Relaxed point defects in LaAsP4 (P21/m)

Each is one defect in a periodic cell, named by the atoms that it adds and removes. Nearby atoms may have rearranged, and its site needn't be the most stable one. Unless it was free, the lattice is the bulk crystal's, which may come from another functional.

As in place of one P atom (As9La8P31, charge +3, atomic moments summing to 0.5 μB), loosely relaxed in r2SCAN:
48
Lattice="-9.0864 0 -5.457 2.3556 0 -10.9432 1.1778 -9.8629 -5.4716" pbc="T T T"
As -4.627 -9.301 -18.974
P 0.06 -9.539 -16.912
P -4.815 -5.438 -16.901
P -4.96 -9.222 -16.818
P -3.13 -4.732 -15.725
La -2.086 -7.644 -15.383
As -5.566 -2.481 -14.254
P 0.922 -4.208 -14.161
As -0.596 -2.453 -14.231
P -3.972 -0.808 -13.969
P -4.05 -4.208 -13.858
P -5.712 -9.097 -13.375
P -0.239 -9.029 -13.351
P -0.343 -5.848 -13.426
P -5.572 -5.739 -13.366
As 1.391 -7.385 -13.159
As -4.081 -7.487 -13.038
La 2.452 -2.586 -11.816
La -2.579 -2.51 -11.766
La -7.599 -2.332 -11.794
P -1.057 -9.612 -11.457
P -1.107 -5.228 -11.518
P -6.331 -5.091 -11.462
P -6.43 -9.722 -11.447
P 0.716 -4.598 -10.464
P -4.448 -4.645 -10.419
P -4.659 -0.568 -10.409
P 0.653 -0.332 -10.405
La -2.828 -7.384 -10.176
La -8.036 -7.339 -10.138
La 2.065 -7.346 -10.105
As -7.063 -2.655 -8.735
As -1.795 -2.467 -8.715
P -5.239 -4.068 -8.501
P -0.037 -4.001 -8.531
P -0.157 -0.866 -8.473
P -5.54 -0.911 -8.449
P -1.389 -5.683 -8.207
P -1.486 -9.069 -7.937
P -6.131 -5.96 -7.796
As 0.097 -7.37 -7.656
As -4.065 -7.027 -7.306
P -2.594 -5.118 -6.509
La -3.9 -2.36 -6.285
P -0.862 -4.954 -5.158
P -5.674 -0.134 -4.96
P -0.411 -0.295 -4.883
P -1.266 -0.859 -2.987

As in place of one P atom (As9La8P31, charge +1, atomic moments summing to 0.5 μB), loosely relaxed in r2SCAN:
48
Lattice="-9.0864 0 -5.457 2.3556 0 -10.9432 1.1778 -9.8629 -5.4716" pbc="T T T"
As -4.793 -9.447 -18.95
P 0.036 -9.59 -16.941
P -4.863 -5.332 -16.938
P -4.733 -8.989 -16.749
P -3.087 -4.822 -15.758
La -2.054 -7.741 -15.449
As -5.493 -2.535 -14.282
P 0.869 -4.238 -14.171
As -0.604 -2.433 -14.213
P -3.993 -0.778 -13.963
P -3.958 -4.237 -13.894
P -5.718 -9.127 -13.355
P -0.257 -9.045 -13.378
P -0.409 -5.851 -13.392
P -5.536 -5.713 -13.374
As -4.075 -7.509 -13.071
As 1.337 -7.38 -13.107
La 2.372 -2.573 -11.813
La -2.618 -2.484 -11.772
La -7.355 -2.09 -11.813
P -1.094 -9.618 -11.492
P -1.128 -5.185 -11.485
P -6.343 -5.04 -11.494
P -6.42 -9.737 -11.418
P -4.463 -4.628 -10.424
P 0.727 -4.649 -10.427
P -4.681 -0.638 -10.353
P 0.702 -0.262 -10.386
La -2.827 -7.372 -10.182
La -8.055 -7.349 -10.065
La 2.15 -7.347 -10.07
As -7.127 -2.679 -8.737
As -1.761 -2.467 -8.737
P -5.267 -4.056 -8.508
P -0.014 -4.002 -8.495
P -0.121 -0.849 -8.48
P -5.572 -0.97 -8.401
P -1.348 -5.708 -8.206
P -1.482 -9.042 -7.917
P -6.201 -5.932 -7.814
As 0.148 -7.383 -7.625
As -4.157 -7.045 -7.372
P -2.643 -5.182 -6.561
La -3.864 -2.391 -6.3
P -0.956 -5.03 -5.154
P -5.653 -0.135 -4.95
P -0.434 -0.269 -4.917
P -1.265 -0.835 -3.014

P in place of one La atom (As8La7P33, charge +2), relaxed in r2SCAN:
48
Lattice="-9.0864 0 -5.457 2.3556 0 -10.9432 1.1778 -9.8629 -5.4716" pbc="T T T"
P -4.379 -9.006 -18.888
P -5.208 -9.575 -16.988
P -5.05 -5.185 -16.967
P 0.221 -9.545 -16.795
P -3.222 -4.63 -15.88
La -1.769 -7.397 -15.642
La -6.846 -7.324 -15.511
P 3.002 -8.21 -14.846
As -5.723 -2.52 -14.204
As -0.556 -2.443 -14.205
P -4.004 -4.074 -13.955
P 1.114 -4.068 -13.995
P -4.187 -0.792 -14.037
P -5.365 -9.021 -13.469
P -0.223 -5.749 -13.498
P -0.345 -9.074 -13.359
P -5.322 -5.737 -13.364
As 1.421 -7.518 -13.11
As -3.715 -7.408 -13.1
La 2.534 -2.496 -11.781
La -2.605 -2.407 -11.797
La -7.662 -2.532 -11.673
P -6.293 -9.655 -11.638
P -1.039 -5.333 -11.56
P -1.113 -9.602 -11.42
P -6.152 -5.31 -11.427
P -4.469 -0.233 -10.546
P -4.408 -4.552 -10.409
P 0.694 -4.609 -10.398
La -2.856 -7.42 -10.053
P 0.812 -0.257 -10.126
As -1.804 -2.465 -8.771
As -6.815 -2.432 -8.65
P -5.173 -0.787 -8.578
P -0.157 -4.087 -8.487
P -5.207 -4.109 -8.446
P -0.183 -0.898 -8.294
P -6.687 -5.705 -7.994
P -1.493 -5.75 -7.906
P -1.352 -9.013 -7.804
As -5.095 -7.383 -7.75
As 0.2 -7.326 -7.619
La -3.871 -2.416 -6.3
P -2.296 -5.162 -6
P -0.47 -4.639 -4.979
P -5.708 -0.151 -4.965
P -0.432 -0.246 -4.885
P -1.248 -0.834 -2.989

P in place of one La atom (As8La7P33, charge -2), loosely relaxed in r2SCAN:
48
Lattice="-9.0864 0 -5.457 2.3556 0 -10.9432 1.1778 -9.8629 -5.4716" pbc="T T T"
P -4.233 -9.038 -18.874
P 0.003 -9.686 -17.033
P -4.999 -9.591 -16.935
P -5.017 -5.191 -16.85
P -3.22 -4.69 -15.69
La -6.903 -7.417 -15.593
La -1.695 -7.43 -15.546
As -0.49 -2.583 -14.22
As -5.726 -2.447 -14.183
P 1.172 -4.186 -13.92
P -4.037 -0.853 -13.903
P -4.147 -4.119 -13.83
P -0.318 -9.057 -13.404
P -5.532 -5.787 -13.377
P -0.206 -5.846 -13.398
P -5.477 -9.097 -13.343
As 1.406 -7.504 -13.284
As -3.869 -7.395 -13.117
La 2.517 -2.463 -11.754
La -2.579 -2.547 -11.727
P -1.158 -9.668 -11.518
P -1.088 -5.277 -11.508
P -6.379 -4.935 -11.504
P -6.27 -9.609 -11.434
P 0.651 -0.323 -10.452
P 0.707 -4.667 -10.383
P -4.481 -4.78 -10.347
P -4.37 -0.311 -10.338
La -2.922 -7.465 -10.092
As -6.87 -2.489 -8.718
As -1.84 -2.523 -8.675
P -0.184 -0.87 -8.583
P -0.148 -4.123 -8.475
P -5.263 -4.161 -8.436
P -5.231 -0.843 -8.445
P -1.532 -9.094 -7.983
P -1.467 -5.817 -7.927
P -6.607 -5.815 -7.826
As 0.139 -7.45 -7.639
As -4.929 -7.422 -7.612
La 1.271 -2.32 -6.355
La -3.88 -2.526 -6.269
P -2.286 -5.231 -6.006
P 1.103 -6.207 -5.242
P -0.385 -4.594 -5.042
P -5.592 -0.323 -4.894
P -0.49 -0.244 -4.924
P -1.284 -0.85 -3.028

P in place of one La atom (As8La7P33, charge +1, atomic moments summing to 0.5 μB), loosely relaxed in r2SCAN:
48
Lattice="-9.0864 0 -5.457 2.3556 0 -10.9432 1.1778 -9.8629 -5.4716" pbc="T T T"
P -4.359 -9.011 -18.904
La -6.526 -2.475 -17.228
P -5.2 -9.583 -17.004
P -5.091 -5.185 -17.005
P 0.21 -9.563 -16.794
P -3.247 -4.673 -15.915
La -1.719 -7.363 -15.646
La -6.886 -7.345 -15.509
P 3.029 -8.173 -14.85
As -5.699 -2.503 -14.169
As -0.561 -2.461 -14.23
P -4.002 -4.09 -13.989
P 1.138 -4.078 -13.993
P -4.121 -0.799 -14.016
P -0.235 -5.726 -13.475
P -0.341 -9.053 -13.354
P -5.401 -9.012 -13.403
P -5.32 -5.755 -13.402
As 1.411 -7.483 -13.11
As -3.717 -7.416 -13.107
La -2.608 -2.426 -11.814
P -6.268 -9.599 -11.53
P -1.039 -5.283 -11.54
P -6.156 -5.221 -11.493
P -1.111 -9.608 -11.424
P -4.473 -0.214 -10.52
P -4.39 -4.644 -10.409
P 0.718 -4.599 -10.384
P 0.821 -0.229 -10.138
La -2.825 -7.426 -10.04
As -1.797 -2.458 -8.785
As -6.815 -2.444 -8.681
P -5.198 -0.777 -8.562
P -5.215 -4.122 -8.473
P -0.165 -4.093 -8.489
P -0.184 -0.874 -8.315
P -6.684 -5.729 -8.012
P -1.53 -5.738 -7.898
P -1.417 -9.032 -7.818
As -5.08 -7.389 -7.754
As 0.126 -7.333 -7.682
La -3.872 -2.436 -6.311
La 1.31 -2.518 -6.218
P -2.271 -5.111 -5.977
P -0.402 -4.758 -4.899
P -5.631 -0.201 -4.939
P -0.435 -0.242 -4.866
P -1.277 -0.835 -2.982

P in place of one La atom (As8La7P33, charge -1, atomic moments summing to 0.4 μB), loosely relaxed in r2SCAN:
48
Lattice="-9.0864 0 -5.457 2.3556 0 -10.9432 1.1778 -9.8629 -5.4716" pbc="T T T"
P -4.249 -9.046 -18.864
P 0.001 -9.638 -17.042
P -4.972 -9.602 -16.911
P -5.04 -5.188 -16.893
P -3.242 -4.708 -15.716
La -6.821 -7.425 -15.59
La -1.727 -7.439 -15.553
As -5.731 -2.446 -14.187
P 1.186 -4.22 -13.932
P -4.141 -4.112 -13.853
P -4.049 -0.852 -13.888
P -0.336 -9.05 -13.4
P -5.53 -5.776 -13.384
P -0.234 -5.847 -13.392
P -5.478 -9.114 -13.33
As 1.382 -7.495 -13.253
As -3.888 -7.402 -13.131
La 2.493 -2.469 -11.756
La -2.543 -2.513 -11.742
P -1.177 -9.663 -11.514
P -1.11 -5.251 -11.508
P -6.39 -4.97 -11.513
P -6.259 -9.63 -11.414
P 0.62 -0.347 -10.453
P -4.506 -4.782 -10.365
P 0.702 -4.696 -10.373
P -4.346 -0.329 -10.317
La -2.953 -7.468 -10.106
As -6.882 -2.49 -8.729
As -1.853 -2.529 -8.668
P -0.216 -0.867 -8.575
P -5.273 -4.149 -8.451
P -0.147 -4.109 -8.479
P -5.235 -0.858 -8.438
P -1.448 -9.04 -7.936
P -6.618 -5.798 -7.872
P -1.452 -5.805 -7.929
As -4.957 -7.415 -7.639
As 0.229 -7.36 -7.547
La 1.263 -2.298 -6.358
La -3.89 -2.522 -6.254
P -2.285 -5.262 -6.014
P 1.083 -6.354 -5.266
P -0.398 -4.646 -5.048
P -5.584 -0.323 -4.866
P -0.487 -0.192 -4.94
As -2.781 -2.553 -3.273
P -1.222 -0.815 -3.025
